Relaxed point defects in Fe2Si3 (P-3m1)

Each is one defect in a periodic cell, named by the atoms that it adds and removes. Nearby atoms may have rearranged, and its site needn't be the most stable one. Unless it was free, the lattice is the bulk crystal's, which may come from another functional.

Sn in place of one Fe atom (Fe27Si42Sn), relaxed in r2SCAN:
70
Lattice="3.807 0 -9.2681 7.6139 6.5939 0 1.9035 -9.8908 0" pbc="T T T"
Si 9.522 3.298 -9.208
Fe 7.632 -4.394 -8.564
Fe 11.448 -4.397 -8.563
Fe 5.702 -1.113 -8.564
Fe 9.514 -1.085 -8.569
Fe 7.608 2.22 -8.553
Fe 11.417 2.184 -8.563
Sn 5.71 -7.691 -8.422
Si 9.526 -5.5 -7.614
Si 3.802 -2.197 -7.616
Si 7.612 -2.197 -7.62
Si 9.53 1.113 -7.618
Si 5.722 -5.088 -7.533
Si 11.072 -2.398 -7.539
Si 6.057 0.893 -7.53
Si 3.752 -4.373 -6.265
Si 7.695 -4.371 -6.273
Si 5.693 -1.171 -6.268
Si 9.463 -1.042 -6.29
Si 7.665 2.24 -6.266
Si 9.537 5.434 -6.265
Si 5.712 -7.684 -6.012
Fe 7.611 -2.196 -5.355
Fe 11.418 -2.204 -5.352
Fe 5.722 -5.477 -5.335
Fe 3.808 -2.201 -5.326
Fe 5.714 1.093 -5.335
Fe 9.522 1.112 -5.345
Fe 7.627 4.394 -5.331
Si 3.812 -6.588 -4.609
Si 5.713 -3.292 -4.611
Si 9.521 -3.296 -4.612
Si 3.811 0 -4.615
Si 7.617 -0.002 -4.614
Si 5.717 3.298 -4.607
Si 9.522 3.302 -4.593
Fe 9.519 -1.098 -3.97
Fe 3.805 -4.395 -3.908
Fe 7.625 -4.381 -3.926
Fe 1.908 -1.088 -3.907
Fe 5.722 -1.104 -3.909
Fe 7.623 2.187 -3.924
Fe 5.702 -7.691 -3.825
Si 3.819 -8.802 -2.963
Si 5.72 -5.482 -2.982
Si 3.811 -2.195 -2.984
Si 7.604 -2.201 -2.98
Si 5.706 1.099 -2.983
Si 9.525 1.115 -2.977
Si 7.622 4.389 -2.996
Si 9.52 -1.095 -1.791
Si 3.822 -4.359 -1.661
Si 7.63 -4.408 -1.679
Si 1.931 -1.125 -1.66
Si 5.678 -1.107 -1.662
Si 7.599 2.195 -1.678
Si 3.815 2.216 -1.628
Fe 5.783 -5.433 -0.729
Fe 3.81 -2.195 -0.709
Fe 5.64 1.13 -0.727
Fe 7.629 4.311 -0.745
Fe 1.907 -5.576 -0.638
Fe 7.691 -2.154 -0.64
Fe 1.825 1.143 -0.619
Si 3.947 -6.503 -0.299
Si 7.479 0.077 -0.312
Si 7.62 6.431 -0.309
Si 1.918 -3.298 -0.019
Si 5.711 -3.282 -0.017
Si 3.8 -0.006 -0.015

Sn in place of one Si atom (Fe28Si41Sn, net moment 1.4 μB), relaxed in r2SCAN:
70
Lattice="3.807 0 -9.2681 7.6139 6.5939 0 1.9035 -9.8908 0" pbc="T T T"
Fe 5.717 -7.701 -8.853
Fe 7.615 -4.383 -8.564
Fe 11.406 -4.407 -8.562
Fe 5.718 -1.105 -8.564
Fe 9.511 -1.104 -8.568
Fe 7.622 2.19 -8.563
Fe 11.423 2.212 -8.562
Si 9.506 -5.514 -7.607
Si 5.712 -5.254 -7.602
Si 11.216 -2.322 -7.604
Si 3.797 -2.184 -7.605
Si 7.612 -2.198 -7.612
Si 5.919 0.976 -7.596
Si 9.535 1.103 -7.612
Sn 5.711 -7.689 -6.407
Si 3.779 -4.361 -6.278
Si 7.655 -4.369 -6.281
Si 5.71 -1.144 -6.278
Si 9.477 -1.076 -6.297
Si 7.658 2.204 -6.278
Si 9.501 5.45 -6.277
Fe 5.716 -5.419 -5.316
Fe 3.798 -2.181 -5.325
Fe 7.611 -2.199 -5.338
Fe 11.363 -2.237 -5.328
Fe 5.767 1.064 -5.316
Fe 9.537 1.102 -5.342
Fe 7.603 4.377 -5.331
Si 5.706 -3.273 -4.629
Si 9.501 -3.316 -4.64
Si 7.631 -0.005 -4.64
Si 9.516 3.297 -4.627
Si 3.808 -6.584 -4.541
Si 3.805 -0.006 -4.535
Si 5.715 3.295 -4.528
Fe 9.516 -1.1 -3.959
Fe 5.704 -7.692 -3.878
Fe 3.804 -4.384 -3.916
Fe 7.618 -4.392 -3.916
Fe 1.892 -1.107 -3.915
Fe 5.715 -1.101 -3.912
Fe 7.625 2.19 -3.919
Si 3.818 -8.811 -2.97
Si 5.712 -5.485 -2.963
Si 3.805 -2.198 -2.967
Si 7.595 -2.21 -2.981
Si 5.712 1.1 -2.963
Si 9.519 1.129 -2.982
Si 7.617 4.386 -2.972
Si 9.506 -1.085 -1.795
Si 3.808 -4.39 -1.654
Si 7.633 -4.395 -1.655
Si 1.897 -1.111 -1.653
Si 5.71 -1.099 -1.654
Si 7.613 2.186 -1.656
Si 3.804 2.212 -1.642
Fe 1.908 -5.524 -0.682
Fe 5.731 -5.472 -0.71
Fe 3.806 -2.194 -0.707
Fe 7.645 -2.181 -0.678
Fe 1.865 1.114 -0.672
Fe 5.691 1.106 -0.708
Fe 7.616 4.367 -0.711
Si 3.884 -6.546 -0.031
Si 1.908 -3.292 -0.028
Si 5.703 -3.293 -0.023
Si 3.811 -0.006 -0.019
Si 7.547 0.046 -0.031
Si 5.709 3.294 0.001
Si 7.606 6.497 -0.019
